Relaxed structures from a DFT study of In on Si's site at the 30° Shockley partial in Si (Fd-3m)

They can include metastable forms and reference structures, such as a clean host or a free molecule. Learned potentials proposed many of the starting structures, and made any amorphous part.

The defect in the dipole's cell (InSi575, charge -1), relaxed in r2SCAN:
576
Lattice="20.5541 -18.8822 0.9265 19.5229 18.8822 -0.7957 0 0 15.3992" pbc="T T T"
Si 11.991 9.03 -0.321
Si 27.566 9.827 -0.26
Si 16.5 5.887 -0.152
Si 25.384 6.67 -0.169
Si 25.362 9.019 -0.181
Si 14.232 9.81 -0.206
Si 14.253 12.177 -0.189
Si 16.551 3.531 -0.084
Si 23.229 3.529 -0.066
Si 23.173 5.882 -0.121
Si 18.725 6.668 -0.122
Si 18.705 9.025 -0.139
Si 20.929 9.807 -0.133
Si 20.936 12.164 -0.107
Si 16.494 12.959 -0.12
Si 23.156 12.95 -0.131
Si 23.191 15.307 -0.066
Si 21.02 2.741 -0.043
Si 16.548 15.322 -0.047
Si 18.793 16.111 -0.02
Si 12.379 -0.411 0.141
Si 18.913 -0.398 0.084
Si 14.551 0.389 0.069
Si 21.117 0.386 0.065
Si 12.421 -2.778 0.267
Si 25.761 -2.747 0.254
Si 28.066 -6.692 0.4
Si 10.287 -6.033 0.438
Si 10.283 -3.725 0.437
Si 30.296 -3.512 0.433
Si 30.29 -5.879 0.497
Si 8.046 -6.724 0.558
Si 5.875 -2.772 0.672
Si 32.56 -2.89 0.752
Si 5.953 -0.391 0.849
Si 3.789 0.409 0.94
Si 39.541 -0.402 1.068
Si 37.346 0.399 1.12
In 32.771 -0.398 1.208
Si 4.063 2.764 1.162
Si 6.331 3.53 1.243
Si 6.375 5.893 1.319
Si 33.116 3.583 1.439
Si 33.131 5.926 1.482
Si 8.624 6.646 1.518
Si 28.701 6.721 1.619
Si 28.686 9.057 1.636
Si 10.874 9.84 1.578
Si 9.186 -0.623 1.717
Si 10.95 2.694 1.68
Si 30.885 2.892 1.688
Si 13.136 5.88 1.679
Si 26.507 5.895 1.744
Si 15.356 9.028 1.733
Si 13.174 3.517 1.762
Si 26.552 3.541 1.799
Si 19.843 5.881 1.812
Si 15.368 6.667 1.757
Si 22.06 6.664 1.804
Si 22.037 9.017 1.788
Si 17.588 9.812 1.782
Si 24.253 9.8 1.753
Si 24.252 12.149 1.776
Si 17.602 12.172 1.807
Si 19.833 12.955 1.826
Si 24.477 0.389 1.947
Si 17.681 2.743 1.863
Si 24.353 2.744 1.859
Si 19.898 3.526 1.87
Si 19.883 15.313 1.896
Si 22.11 16.108 1.882
Si 15.596 -0.4 2.042
Si 22.272 -0.4 1.98
Si 28.769 -0.371 1.98
Si 11.246 0.368 2.038
Si 17.801 0.39 2.005
Si 17.956 -16.112 2.096
Si 20.184 -15.32 2.078
Si 20.178 -3.535 2.114
Si 15.725 -2.753 2.129
Si 22.396 -2.753 2.119
Si 20.238 -12.962 2.151
Si 15.817 -12.16 2.206
Si 22.467 -12.179 2.168
Si 15.819 -9.811 2.231
Si 22.485 -9.819 2.197
Si 18.036 -9.026 2.193
Si 24.716 -9.041 2.244
Si 18.014 -6.673 2.18
Si 24.706 -6.679 2.223
Si 13.569 -5.905 2.244
Si 20.232 -5.89 2.17
Si 13.527 -3.552 2.193
Si 26.906 -3.527 2.221
Si 26.936 -5.892 2.298
Si 9.168 -2.883 2.328
Si 29.128 -2.7 2.29
Si 29.198 -9.855 2.402
Si 11.386 -9.063 2.352
Si 11.374 -6.726 2.373
Si 30.771 0.665 2.36
Si 31.447 -6.662 2.458
Si 6.94 -5.954 2.502
Si 6.96 -3.616 2.546
Si 33.703 -5.914 2.666
Si 33.722 -3.555 2.701
Si 7.258 0.366 2.697
Si 35.988 -2.758 2.805
Si 2.718 -0.405 2.857
Si 0.528 0.399 2.909
Si 36.29 -0.404 3.06
Si 34.16 0.45 3.206
Si 7.478 2.706 3.151
Si 34.212 2.801 3.342
Si 32.027 6.717 3.426
Si 9.748 3.433 3.536
Si 9.753 5.823 3.477
Si 11.992 9.028 3.53
Si 29.787 3.747 3.571
Si 29.78 6.049 3.567
Si 11.988 6.648 3.577
Si 27.581 9.813 3.589
Si 14.318 2.736 3.728
Si 27.656 2.768 3.727
Si 16.495 5.882 3.699
Si 23.183 5.882 3.726
Si 18.721 6.666 3.728
Si 25.394 6.674 3.677
Si 18.705 9.024 3.708
Si 25.368 9.024 3.667
Si 14.234 9.804 3.651
Si 20.93 9.808 3.715
Si 14.255 12.168 3.671
Si 20.943 12.166 3.74
Si 16.491 12.959 3.735
Si 23.166 12.951 3.716
Si 21.028 2.742 3.804
Si 16.545 3.525 3.767
Si 23.236 3.527 3.781
Si 16.535 15.322 3.799
Si 23.214 15.31 3.778
Si 18.782 16.107 3.835
Si 18.956 -0.397 3.921
Si 25.491 -0.4 3.939
Si 14.439 0.386 3.949
Si 21.159 0.389 3.903
Si 27.653 0.396 3.873
Si 21.274 -16.115 3.995
Si 23.516 -15.321 4.021
Si 19.056 -2.75 4.028
Si 12.227 -0.428 4.047
Si 16.891 -15.294 4.051
Si 23.575 -12.962 4.095
Si 16.924 -12.945 4.114
Si 19.141 -12.163 4.086
Si 19.147 -9.81 4.115
Si 21.369 -9.03 4.119
Si 21.349 -6.675 4.105
Si 16.902 -5.891 4.106
Si 23.573 -5.898 4.133
Si 16.848 -3.539 4.053
Si 23.523 -3.542 4.068
Si 12.415 -2.774 4.124
Si 25.741 -2.747 4.107
Si 25.817 -12.186 4.161
Si 12.508 -9.834 4.247
Si 25.843 -9.819 4.182
Si 14.712 -9.027 4.166
Si 14.692 -6.679 4.157
Si 28.093 -6.657 4.249
Si 28.083 -9.037 4.298
Si 10.243 -5.913 4.294
Si 30.33 -5.831 4.343
Si 10.224 -3.553 4.3
Si 30.344 -3.439 4.279
Si 8.044 -6.723 4.409
Si 5.917 -2.791 4.513
Si 32.628 -2.71 4.627
Si 6.135 -0.429 4.635
Si 3.928 0.392 4.742
Si 30.904 0.64 4.765
Si 32.973 -0.375 5.03
Si 39.515 -0.409 4.964
Si 37.328 0.391 5.022
Si 4.084 2.757 5.001
Si 6.347 3.521 5.076
Si 6.385 5.889 5.159
Si 33.131 3.641 5.272
Si 33.135 5.97 5.337
Si 30.929 2.892 5.402
Si 8.631 6.648 5.362
Si 10.875 9.846 5.425
Si 10.923 2.68 5.545
Si 13.128 5.867 5.532
Si 28.689 6.739 5.525
Si 28.682 9.071 5.516
Si 13.159 3.5 5.616
Si 26.541 3.548 5.647
Si 26.497 5.901 5.603
Si 15.363 6.655 5.609
Si 22.063 6.663 5.649
Si 15.358 9.016 5.583
Si 22.037 9.016 5.636
Si 17.589 9.806 5.63
Si 24.252 9.797 5.602
Si 24.249 12.146 5.629
Si 28.965 -0.35 5.718
Si 17.686 2.742 5.709
Si 24.343 2.746 5.719
Si 19.901 3.527 5.718
Si 19.846 5.881 5.658
Si 17.609 12.167 5.652
Si 19.84 12.952 5.673
Si 19.893 15.31 5.737
Si 22.123 16.107 5.722
Si 15.632 -0.401 5.847
Si 17.828 0.391 5.826
Si 20.184 -15.318 5.937
Si 22.232 -0.401 5.868
Si 24.421 0.392 5.855
Si 17.958 -16.118 5.955
Si 20.236 -12.959 6.004
Si 22.465 -12.172 6.021
Si 22.486 -9.813 6.048
Si 18.038 -9.022 6.046
Si 18.012 -6.67 6.035
Si 20.229 -5.89 6.024
Si 13.533 -3.555 6.042
Si 20.174 -3.536 5.968
Si 15.73 -2.754 5.97
Si 22.389 -2.754 5.974
Si 11.092 0.349 5.987
Si 15.826 -12.148 6.053
Si 15.822 -9.801 6.083
Si 24.72 -9.032 6.095
Si 24.714 -6.669 6.071
Si 13.574 -5.907 6.086
Si 26.948 -5.877 6.145
Si 26.917 -3.509 6.064
Si 29.152 -2.685 6.131
Si 29.202 -9.851 6.249
Si 11.386 -9.065 6.176
Si 11.377 -6.729 6.174
Si 31.445 -6.652 6.309
Si 9.143 -2.872 6.306
Si 6.935 -5.958 6.356
Si 6.943 -3.621 6.425
Si 33.691 -5.893 6.505
Si 33.725 -3.52 6.572
Si 7.097 0.395 6.648
Si 35.99 -2.759 6.664
Si 2.794 -0.406 6.658
Si 0.606 0.397 6.721
Si 36.148 -0.393 6.921
Si 9.145 -0.62 6.961
Si 33.931 0.423 7.032
Si 7.45 2.726 7.02
Si 34.156 2.786 7.17
Si 9.746 5.831 7.329
Si 32.025 6.731 7.282
Si 9.733 3.443 7.391
Si 29.848 3.563 7.4
Si 29.825 5.921 7.402
Si 11.985 6.65 7.426
Si 11.993 9.03 7.376
Si 27.563 9.833 7.445
Si 16.504 5.88 7.546
Si 25.381 6.672 7.532
Si 25.36 9.021 7.52
Si 14.234 9.81 7.49
Si 14.257 12.179 7.505
Si 14.332 2.735 7.574
Si 27.66 2.77 7.568
Si 16.553 3.526 7.615
Si 23.226 3.531 7.636
Si 23.171 5.884 7.58
Si 18.726 6.667 7.577
Si 18.707 9.024 7.558
Si 20.931 9.806 7.565
Si 20.94 12.162 7.591
Si 23.159 12.949 7.568
Si 16.5 12.955 7.576
Si 16.557 15.316 7.645
Si 23.194 15.305 7.632
Si 25.627 -0.393 7.745
Si 27.837 0.421 7.654
Si 21.018 2.741 7.658
Si 18.801 16.107 7.676
Si 21.294 -16.115 7.838
Si 12.381 -0.411 7.84
Si 18.908 -0.398 7.787
Si 14.552 0.389 7.768
Si 21.11 0.387 7.772
Si 16.862 -15.319 7.899
Si 23.532 -15.322 7.861
Si 23.582 -12.962 7.939
Si 19.13 -12.173 7.937
Si 16.839 -3.536 7.906
Si 23.531 -3.534 7.915
Si 19.047 -2.75 7.881
Si 16.907 -12.96 7.964
Si 25.824 -12.192 8.005
Si 19.144 -9.816 7.965
Si 25.846 -9.822 8.029
Si 14.706 -9.029 8.018
Si 21.368 -9.031 7.969
Si 14.681 -6.68 8.011
Si 21.354 -6.674 7.953
Si 16.891 -5.889 7.959
Si 23.58 -5.892 7.981
Si 12.422 -2.778 7.966
Si 25.757 -2.745 7.954
Si 12.489 -9.808 8.102
Si 28.084 -9.038 8.146
Si 28.089 -6.657 8.1
Si 10.286 -6.032 8.137
Si 10.283 -3.725 8.136
Si 30.328 -3.44 8.137
Si 30.324 -5.832 8.198
Si 8.045 -6.72 8.26
Si 5.878 -2.772 8.37
Si 32.602 -2.714 8.507
Si 5.964 -0.392 8.547
Si 3.804 0.41 8.637
Si 39.56 -0.407 8.757
Si 37.367 0.394 8.804
Si 4.069 2.765 8.861
Si 6.335 3.531 8.942
Si 32.817 -0.371 8.956
Si 6.378 5.896 9.018
Si 33.117 3.614 9.137
Si 33.131 5.953 9.183
Si 8.627 6.649 9.216
Si 28.697 6.725 9.323
Si 28.684 9.062 9.34
Si 10.876 9.841 9.274
Si 9.189 -0.624 9.417
Si 10.95 2.693 9.379
Si 30.908 2.88 9.365
Si 13.137 5.878 9.377
Si 26.504 5.898 9.446
Si 15.361 9.019 9.424
Si 13.174 3.515 9.46
Si 26.55 3.544 9.5
Si 19.842 5.882 9.513
Si 15.37 6.66 9.452
Si 22.059 6.665 9.505
Si 22.036 9.018 9.489
Si 17.59 9.809 9.479
Si 24.252 9.801 9.454
Si 24.252 12.15 9.477
Si 17.606 12.169 9.505
Si 19.837 12.952 9.524
Si 17.68 2.742 9.565
Si 24.351 2.745 9.56
Si 19.897 3.527 9.571
Si 19.887 15.309 9.594
Si 22.113 16.106 9.58
Si 15.594 -0.399 9.744
Si 22.271 -0.4 9.685
Si 28.831 -0.374 9.656
Si 11.248 0.368 9.737
Si 17.798 0.39 9.709
Si 24.477 0.391 9.653
Si 17.966 -16.118 9.793
Si 20.191 -15.32 9.776
Si 20.239 -12.963 9.85
Si 20.177 -3.535 9.814
Si 15.724 -2.753 9.829
Si 22.394 -2.753 9.82
Si 15.821 -12.156 9.906
Si 22.469 -12.178 9.867
Si 15.82 -9.807 9.931
Si 22.486 -9.818 9.896
Si 18.036 -9.025 9.893
Si 24.718 -9.039 9.943
Si 18.014 -6.672 9.88
Si 24.709 -6.676 9.922
Si 13.569 -5.903 9.945
Si 20.231 -5.889 9.87
Si 13.526 -3.551 9.893
Si 26.904 -3.524 9.919
Si 26.94 -5.888 9.999
Si 9.169 -2.883 10.029
Si 29.13 -2.703 9.998
Si 30.896 0.616 9.965
Si 29.201 -9.851 10.099
Si 11.383 -9.055 10.053
Si 11.372 -6.72 10.074
Si 31.451 -6.658 10.156
Si 6.94 -5.952 10.204
Si 6.96 -3.614 10.248
Si 33.702 -5.907 10.348
Si 33.745 -3.541 10.416
Si 7.261 0.365 10.399
Si 36.014 -2.772 10.505
Si 2.732 -0.407 10.549
Si 0.548 0.398 10.595
Si 36.3 -0.416 10.722
Si 34.132 0.385 10.773
Si 7.478 2.706 10.85
Si 34.2 2.764 11.007
Si 32.025 6.726 11.125
Si 9.748 3.432 11.235
Si 9.752 5.822 11.175
Si 11.992 9.025 11.226
Si 29.799 3.715 11.263
Si 29.788 6.025 11.255
Si 11.988 6.646 11.274
Si 14.236 9.794 11.334
Si 27.579 9.815 11.292
Si 14.26 12.154 11.348
Si 14.318 2.737 11.428
Si 27.659 2.768 11.426
Si 16.494 5.883 11.398
Si 23.182 5.883 11.427
Si 18.72 6.667 11.428
Si 25.392 6.676 11.378
Si 18.704 9.025 11.409
Si 25.367 9.025 11.369
Si 20.929 9.809 11.416
Si 20.942 12.167 11.441
Si 16.494 12.952 11.431
Si 23.165 12.952 11.417
Si 21.027 2.742 11.505
Si 16.544 3.526 11.468
Si 23.235 3.529 11.482
Si 16.543 15.313 11.51
Si 23.213 15.31 11.479
Si 18.787 16.104 11.531
Si 18.955 -0.396 11.622
Si 25.531 -0.398 11.624
Si 21.158 0.389 11.604
Si 27.708 0.399 11.561
Si 21.28 -16.115 11.693
Si 16.885 -15.317 11.743
Si 23.52 -15.321 11.719
Si 19.056 -2.75 11.729
Si 12.225 -0.428 11.748
Si 14.437 0.387 11.651
Si 16.916 -12.959 11.812
Si 23.576 -12.961 11.794
Si 19.135 -12.172 11.784
Si 19.144 -9.815 11.814
Si 21.367 -9.033 11.818
Si 21.348 -6.677 11.803
Si 16.902 -5.89 11.806
Si 23.574 -5.898 11.831
Si 16.848 -3.538 11.754
Si 23.524 -3.541 11.766
Si 12.414 -2.773 11.824
Si 25.744 -2.748 11.807
Si 25.818 -12.187 11.859
Si 12.505 -9.827 11.946
Si 25.843 -9.819 11.881
Si 14.712 -9.026 11.866
Si 14.692 -6.678 11.857
Si 28.093 -6.659 11.949
Si 28.084 -9.04 11.997
Si 10.242 -5.911 11.996
Si 30.332 -5.84 12.044
Si 10.224 -3.551 12.002
Si 30.351 -3.45 11.982
Si 8.043 -6.721 12.111
Si 5.916 -2.79 12.214
Si 32.641 -2.733 12.339
Si 6.133 -0.428 12.337
Si 3.925 0.391 12.444
Si 30.958 0.606 12.423
Si 39.523 -0.41 12.633
Si 33.029 -0.395 12.663
Si 37.343 0.391 12.695
Si 4.082 2.755 12.701
Si 6.345 3.518 12.776
Si 6.383 5.886 12.859
Si 33.138 3.626 12.953
Si 33.135 5.959 13.023
Si 30.943 2.859 13.092
Si 8.629 6.642 13.061
Si 10.872 9.836 13.123
Si 10.922 2.681 13.245
Si 13.126 5.869 13.232
Si 28.697 6.724 13.217
Si 28.686 9.06 13.211
Si 13.158 3.502 13.316
Si 26.545 3.546 13.348
Si 26.501 5.899 13.301
Si 15.361 6.659 13.308
Si 15.355 9.022 13.28
Si 22.036 9.017 13.337
Si 17.587 9.807 13.331
Si 24.251 9.798 13.303
Si 24.247 12.147 13.331
Si 29.007 -0.363 13.413
Si 17.685 2.745 13.41
Si 24.347 2.745 13.416
Si 19.901 3.528 13.418
Si 19.845 5.882 13.359
Si 22.062 6.664 13.35
Si 17.606 12.168 13.356
Si 19.837 12.954 13.374
Si 19.89 15.313 13.441
Si 22.119 16.109 13.422
Si 15.631 -0.4 13.547
Si 17.827 0.392 13.526
Si 24.442 0.39 13.541
Si 20.184 -15.318 13.632
Si 22.246 -0.401 13.559
Si 17.96 -16.118 13.652
Si 20.236 -12.96 13.702
Si 22.465 -12.174 13.719
Si 22.485 -9.814 13.746
Si 18.038 -9.024 13.744
Si 18.013 -6.672 13.734
Si 20.23 -5.89 13.723
Si 13.533 -3.555 13.742
Si 20.175 -3.536 13.666
Si 15.73 -2.754 13.671
Si 22.391 -2.754 13.673
Si 11.089 0.349 13.688
Si 15.825 -12.152 13.75
Si 15.822 -9.805 13.78
Si 24.718 -9.036 13.794
Si 24.712 -6.672 13.77
Si 13.574 -5.908 13.787
Si 26.946 -5.885 13.845
Si 26.916 -3.515 13.762
Si 29.154 -2.705 13.834
Si 29.199 -9.859 13.948
Si 11.387 -9.066 13.878
Si 11.377 -6.73 13.875
Si 31.442 -6.667 14.01
Si 9.142 -2.872 14.007
Si 6.933 -5.956 14.057
Si 6.941 -3.62 14.126
Si 33.702 -5.936 14.183
Si 33.736 -3.589 14.259
Si 35.985 -2.765 14.365
Si 2.777 -0.404 14.356
Si 0.583 0.396 14.419
Si 7.092 0.395 14.351
Si 36.2 -0.397 14.589
Si 34.044 0.461 14.593
Si 9.142 -0.62 14.662
Si 7.448 2.725 14.721
Si 34.18 2.798 14.846
Si 9.745 5.83 15.03
Si 32.032 6.715 14.978
Si 9.732 3.442 15.092
Si 29.855 3.546 15.099
Si 29.831 5.906 15.095
Si 11.983 6.65 15.127
Si 27.849 0.42 15.346
Si 14.331 2.736 15.274
Si 27.663 2.766 15.266
Si 25.638 -0.395 15.436
Si 21.285 -16.118 15.538
Si 16.871 -15.3 15.594
Si 23.525 -15.328 15.561
Si 23.576 -12.97 15.638
Si 19.135 -12.166 15.636
Si 16.84 -3.537 15.605
Si 23.535 -3.534 15.614
Si 19.048 -2.751 15.58
Si 16.916 -12.948 15.663
Si 25.816 -12.203 15.704
Si 19.148 -9.811 15.664
Si 25.834 -9.838 15.729
Si 14.706 -9.033 15.717
Si 21.371 -9.029 15.669
Si 14.681 -6.683 15.71
Si 21.356 -6.672 15.653
Si 16.892 -5.891 15.658
Si 23.582 -5.892 15.68
Si 12.493 -9.821 15.799
Si 28.069 -9.063 15.846
